Relaxed structures from a DFT study of the reaction PH2* → PH* + H* (decomposition of an adsorbed fragment; the group's H moves to a surface Ge atom that is two bonds from its site, and its P atom bonds to a surface Ge atom that is two bonds from its site) at the two atoms of one dimer (Ge-PH2 and Ge-H) on otherwise clean Si(001)-2×1, with its top layer of Ge

They can include metastable forms and reference structures, such as a clean host or a free molecule. Learned potentials proposed many of the starting structures, and made any amorphous part.

A slab (Ge16H35PSi96), relaxed in r2SCAN+rVV10 with the first 64 atoms held:
148
Lattice="15.3748 0 0 0 15.3748 0 0 0 25" pbc="T T F"
H 1.922 0.789 6
H 5.766 0.789 6
H 9.609 0.789 6
H 13.453 0.789 6
H 1.922 3.055 6
H 5.766 3.055 6
H 9.609 3.055 6
H 13.453 3.055 6
H 1.922 4.633 6
H 5.766 4.633 6
H 9.609 4.633 6
H 13.453 4.633 6
H 1.922 6.899 6
H 5.766 6.899 6
H 9.609 6.899 6
H 13.453 6.899 6
H 1.922 8.476 6
H 5.766 8.476 6
H 9.609 8.476 6
H 13.453 8.476 6
H 1.922 10.742 6
H 5.766 10.742 6
H 9.609 10.742 6
H 13.453 10.742 6
H 1.922 12.32 6
H 5.766 12.32 6
H 9.609 12.32 6
H 13.453 12.32 6
H 1.922 14.586 6
H 5.766 14.586 6
H 9.609 14.586 6
H 13.453 14.586 6
Si 1.922 1.922 6.968
Si 5.766 1.922 6.968
Si 9.609 1.922 6.968
Si 13.453 1.922 6.968
Si 1.922 5.766 6.968
Si 5.766 5.766 6.968
Si 9.609 5.766 6.968
Si 13.453 5.766 6.968
Si 1.922 9.609 6.968
Si 5.766 9.609 6.968
Si 9.609 9.609 6.968
Si 13.453 9.609 6.968
Si 1.922 13.453 6.968
Si 5.766 13.453 6.968
Si 9.609 13.453 6.968
Si 13.453 13.453 6.968
Si 0 1.922 8.327
Si 3.844 1.922 8.327
Si 7.687 1.922 8.327
Si 11.531 1.922 8.327
Si 0 5.766 8.327
Si 3.844 5.766 8.327
Si 7.687 5.766 8.327
Si 11.531 5.766 8.327
Si 0 9.609 8.327
Si 3.844 9.609 8.327
Si 7.687 9.609 8.327
Si 11.531 9.609 8.327
Si 0 13.453 8.327
Si 3.844 13.453 8.327
Si 7.687 13.453 8.327
Si 11.531 13.453 8.327
Si 3.895 0 9.69
Si 7.681 0.011 9.705
Si 11.557 0.009 9.71
Si 3.855 3.836 9.672
Si 7.64 3.838 9.671
Si 11.578 3.826 9.656
Si 15.34 3.838 9.676
Si 3.883 7.697 9.671
Si 7.665 7.692 9.668
Si 11.597 7.703 9.662
Si 15.366 7.691 9.68
Si 3.862 11.527 9.699
Si 7.639 11.529 9.699
Si 11.518 11.527 9.707
Si 15.312 11.53 9.689
Si 15.349 15.373 9.689
Si 9.62 3.81 10.899
Si 9.64 7.775 10.905
Si 9.617 0.015 11.042
Si 1.909 3.842 10.964
Si 1.946 7.692 10.965
Si 1.891 11.53 10.966
Si 9.562 11.522 11.024
Si 1.938 15.367 10.963
Si 5.738 3.822 11.095
Si 13.449 3.821 11.102
Si 5.771 7.724 11.089
Si 13.482 7.706 11.106
Si 5.751 11.516 11.148
Si 13.415 11.527 11.131
Si 5.793 15.363 11.135
Si 13.463 15.352 11.135
Si 9.7 5.789 12.062
Si 1.911 1.917 12.294
Si 1.946 5.765 12.297
Si 1.911 9.609 12.307
Si 1.911 13.45 12.308
Si 9.563 2.001 12.39
Si 5.724 5.775 12.411
Si 9.551 9.587 12.376
Si 9.606 13.455 12.359
Si 5.74 1.921 12.529
Si 13.457 1.909 12.519
Si 13.521 5.76 12.454
Si 13.423 9.603 12.535
Si 5.773 13.444 12.54
Si 5.798 9.593 12.568
Si 13.413 13.437 12.552
Si 7.837 5.795 13.388
Si 11.487 5.806 13.615
Si 11.48 1.729 13.843
Si 3.747 1.782 13.795
Si 0.076 2.04 13.796
Si 0.1 5.636 13.784
Si 3.795 5.898 13.795
Si 3.769 9.479 13.788
Si 11.408 9.61 13.8
Si 0.056 9.738 13.797
Si 7.747 13.249 13.848
Si 0.055 13.311 13.798
Si 11.412 13.452 13.84
Si 3.764 13.574 13.795
Si 7.687 1.986 13.897
Si 7.762 9.644 13.936
Ge 2.917 3.847 14.595
Ge 10.715 3.813 14.591
Ge 0.938 7.694 14.603
Ge 2.904 11.523 14.611
Ge 0.926 15.356 14.606
Ge 8.623 15.292 14.667
Ge 8.275 4.102 14.981
Ge 8.332 7.461 14.987
Ge 10.82 7.625 14.999
Ge 10.769 11.511 15.094
Ge 0.534 3.844 15.402
Ge 3.323 7.691 15.405
Ge 0.521 11.525 15.412
Ge 11.01 15.299 15.39
Ge 3.308 15.365 15.412
Ge 8.225 11.485 15.486
H 6.416 5.753 16.361
H 11.41 7.5 16.411
H 11.505 11.501 16.45
P 7.802 5.771 16.711

A slab (Ge16H35PSi96), relaxed in r2SCAN+rVV10 with the first 64 atoms held:
148
Lattice="15.3748 0 0 0 15.3748 0 0 0 25" pbc="T T F"
H 1.922 0.789 6
H 5.766 0.789 6
H 9.609 0.789 6
H 13.453 0.789 6
H 1.922 3.055 6
H 5.766 3.055 6
H 9.609 3.055 6
H 13.453 3.055 6
H 1.922 4.633 6
H 5.766 4.633 6
H 9.609 4.633 6
H 13.453 4.633 6
H 1.922 6.899 6
H 5.766 6.899 6
H 9.609 6.899 6
H 13.453 6.899 6
H 1.922 8.476 6
H 5.766 8.476 6
H 9.609 8.476 6
H 13.453 8.476 6
H 1.922 10.742 6
H 5.766 10.742 6
H 9.609 10.742 6
H 13.453 10.742 6
H 1.922 12.32 6
H 5.766 12.32 6
H 9.609 12.32 6
H 13.453 12.32 6
H 1.922 14.586 6
H 5.766 14.586 6
H 9.609 14.586 6
H 13.453 14.586 6
Si 1.922 1.922 6.968
Si 5.766 1.922 6.968
Si 9.609 1.922 6.968
Si 13.453 1.922 6.968
Si 1.922 5.766 6.968
Si 5.766 5.766 6.968
Si 9.609 5.766 6.968
Si 13.453 5.766 6.968
Si 1.922 9.609 6.968
Si 5.766 9.609 6.968
Si 9.609 9.609 6.968
Si 13.453 9.609 6.968
Si 1.922 13.453 6.968
Si 5.766 13.453 6.968
Si 9.609 13.453 6.968
Si 13.453 13.453 6.968
Si 0 1.922 8.327
Si 3.844 1.922 8.327
Si 7.687 1.922 8.327
Si 11.531 1.922 8.327
Si 0 5.766 8.327
Si 3.844 5.766 8.327
Si 7.687 5.766 8.327
Si 11.531 5.766 8.327
Si 0 9.609 8.327
Si 3.844 9.609 8.327
Si 7.687 9.609 8.327
Si 11.531 9.609 8.327
Si 0 13.453 8.327
Si 3.844 13.453 8.327
Si 7.687 13.453 8.327
Si 11.531 13.453 8.327
Si 7.669 0 9.692
Si 15.344 -0.001 9.692
Si 3.865 3.847 9.697
Si 7.638 3.846 9.697
Si 15.319 3.844 9.687
Si 11.522 3.85 9.701
Si 3.888 7.678 9.674
Si 7.672 7.682 9.672
Si 11.603 7.671 9.662
Si 15.368 7.685 9.684
Si 3.855 11.539 9.677
Si 7.645 11.536 9.675
Si 11.574 11.549 9.661
Si 15.333 11.535 9.682
Si 3.892 15.372 9.693
Si 11.554 15.367 9.707
Si 9.651 7.643 10.908
Si 9.618 11.579 10.912
Si 1.934 0 10.964
Si 1.896 3.842 10.965
Si 9.567 3.867 11.015
Si 1.95 7.686 10.966
Si 1.905 11.532 10.966
Si 9.599 15.356 11.014
Si 13.418 3.841 11.123
Si 5.752 3.853 11.149
Si 5.779 7.66 11.096
Si 13.483 7.684 11.113
Si 5.742 11.549 11.096
Si 13.443 11.546 11.115
Si 5.792 15.372 11.136
Si 13.455 15.368 11.139
Si 9.743 9.61 12.096
Si 1.913 1.921 12.302
Si 9.591 1.925 12.33
Si 1.913 5.764 12.302
Si 1.952 9.609 12.303
Si 1.906 13.454 12.302
Si 9.537 5.805 12.359
Si 5.75 9.605 12.426
Si 9.583 13.422 12.362
Si 5.762 1.92 12.534
Si 13.436 1.924 12.529
Si 13.451 5.767 12.517
Si 13.496 9.613 12.488
Si 5.758 13.442 12.54
Si 13.415 13.449 12.549
Si 5.783 5.779 12.563
Si 7.871 9.591 13.398
Si 11.471 9.616 13.684
Si 3.759 1.792 13.798
Si 11.443 1.789 13.824
Si 0.064 2.046 13.796
Si 7.75 2.045 13.83
Si 0.069 5.634 13.802
Si 11.436 5.816 13.778
Si 3.762 5.896 13.793
Si 3.808 9.48 13.797
Si 0.099 9.736 13.785
Si 0.058 13.317 13.797
Si 11.4 13.518 13.837
Si 3.753 13.585 13.792
Si 7.749 5.758 13.93
Si 7.718 13.328 13.899
Ge 2.902 3.846 14.608
Ge 0.943 7.685 14.605
Ge 2.92 11.525 14.601
Ge 0.922 15.368 14.606
Ge 8.653 0.01 14.681
Ge 10.526 3.811 14.651
Ge 10.814 7.76 15.017
Ge 8.323 7.912 14.999
Ge 8.392 11.239 15.007
Ge 10.875 11.498 15.005
Ge 3.305 -0.001 15.412
Ge 0.519 3.838 15.411
Ge 8.162 3.859 15.443
Ge 3.328 7.687 15.407
Ge 0.537 11.523 15.406
Ge 11.036 15.354 15.422
H 6.361 9.605 16.256
H 11.405 7.792 16.433
H 11.413 11.401 16.441
P 7.72 9.591 16.701

A slab (Ge16H35PSi96), relaxed in r2SCAN+rVV10 with the first 64 atoms held:
148
Lattice="15.3748 0 0 0 15.3748 0 0 0 25" pbc="T T F"
H 1.922 0.789 6
H 5.766 0.789 6
H 9.609 0.789 6
H 13.453 0.789 6
H 1.922 3.055 6
H 5.766 3.055 6
H 9.609 3.055 6
H 13.453 3.055 6
H 1.922 4.633 6
H 5.766 4.633 6
H 9.609 4.633 6
H 13.453 4.633 6
H 1.922 6.899 6
H 5.766 6.899 6
H 9.609 6.899 6
H 13.453 6.899 6
H 1.922 8.476 6
H 5.766 8.476 6
H 9.609 8.476 6
H 13.453 8.476 6
H 1.922 10.742 6
H 5.766 10.742 6
H 9.609 10.742 6
H 13.453 10.742 6
H 1.922 12.32 6
H 5.766 12.32 6
H 9.609 12.32 6
H 13.453 12.32 6
H 1.922 14.586 6
H 5.766 14.586 6
H 9.609 14.586 6
H 13.453 14.586 6
Si 1.922 1.922 6.968
Si 5.766 1.922 6.968
Si 9.609 1.922 6.968
Si 13.453 1.922 6.968
Si 1.922 5.766 6.968
Si 5.766 5.766 6.968
Si 9.609 5.766 6.968
Si 13.453 5.766 6.968
Si 1.922 9.609 6.968
Si 5.766 9.609 6.968
Si 9.609 9.609 6.968
Si 13.453 9.609 6.968
Si 1.922 13.453 6.968
Si 5.766 13.453 6.968
Si 9.609 13.453 6.968
Si 13.453 13.453 6.968
Si 0 1.922 8.327
Si 3.844 1.922 8.327
Si 7.687 1.922 8.327
Si 11.531 1.922 8.327
Si 0 5.766 8.327
Si 3.844 5.766 8.327
Si 7.687 5.766 8.327
Si 11.531 5.766 8.327
Si 0 9.609 8.327
Si 3.844 9.609 8.327
Si 7.687 9.609 8.327
Si 11.531 9.609 8.327
Si 0 13.453 8.327
Si 3.844 13.453 8.327
Si 7.687 13.453 8.327
Si 11.531 13.453 8.327
Si 7.669 0 9.692
Si 15.344 -0.001 9.692
Si 3.865 3.847 9.697
Si 7.638 3.846 9.697
Si 15.319 3.844 9.686
Si 11.522 3.85 9.702
Si 3.887 7.678 9.673
Si 7.672 7.682 9.672
Si 11.602 7.671 9.663
Si 15.369 7.685 9.684
Si 3.854 11.539 9.676
Si 7.645 11.535 9.675
Si 11.574 11.549 9.662
Si 15.334 11.535 9.682
Si 3.892 15.372 9.693
Si 11.554 15.367 9.707
Si 9.651 7.644 10.91
Si 9.619 11.578 10.913
Si 1.934 -0.001 10.964
Si 1.896 3.842 10.965
Si 9.566 3.869 11.016
Si 1.95 7.685 10.967
Si 1.905 11.531 10.967
Si 9.599 15.356 11.014
Si 13.418 3.84 11.122
Si 5.752 3.854 11.149
Si 5.777 7.659 11.094
Si 13.483 7.683 11.112
Si 5.741 11.55 11.094
Si 13.443 11.547 11.114
Si 5.792 15.371 11.136
Si 13.456 15.368 11.138
Si 9.745 9.61 12.102
Si 1.913 1.921 12.302
Si 9.591 1.925 12.33
Si 1.913 5.763 12.303
Si 1.956 9.608 12.304
Si 1.908 13.453 12.302
Si 9.536 5.807 12.362
Si 5.746 9.606 12.422
Si 9.583 13.422 12.363
Si 5.762 1.92 12.534
Si 13.437 1.924 12.529
Si 13.453 5.765 12.516
Si 13.502 9.613 12.485
Si 5.759 13.441 12.54
Si 13.418 13.449 12.548
Si 5.782 5.78 12.563
Si 7.866 9.593 13.392
Si 11.477 9.616 13.684
Si 3.758 1.794 13.798
Si 11.443 1.79 13.824
Si 0.065 2.045 13.796
Si 7.75 2.044 13.83
Si 0.069 5.633 13.803
Si 11.439 5.814 13.778
Si 3.762 5.899 13.795
Si 3.81 9.48 13.799
Si 0.102 9.735 13.784
Si 0.059 13.315 13.798
Si 11.403 13.522 13.836
Si 3.754 13.585 13.793
Si 7.746 5.764 13.933
Si 7.717 13.323 13.901
Ge 2.902 3.848 14.608
Ge 0.947 7.683 14.604
Ge 2.924 11.524 14.605
Ge 0.923 15.366 14.606
Ge 8.652 0.008 14.678
Ge 10.526 3.811 14.652
Ge 10.823 7.76 15.017
Ge 8.33 7.915 15.002
Ge 8.404 11.239 15.011
Ge 10.889 11.5 15.004
Ge 3.306 0 15.411
Ge 0.52 3.837 15.41
Ge 8.161 3.861 15.441
Ge 3.331 7.689 15.412
Ge 0.539 11.521 15.407
Ge 11.035 15.355 15.422
H 11.405 7.792 16.438
H 11.416 11.403 16.444
P 7.472 9.602 16.536
H 8.468 9.591 17.553
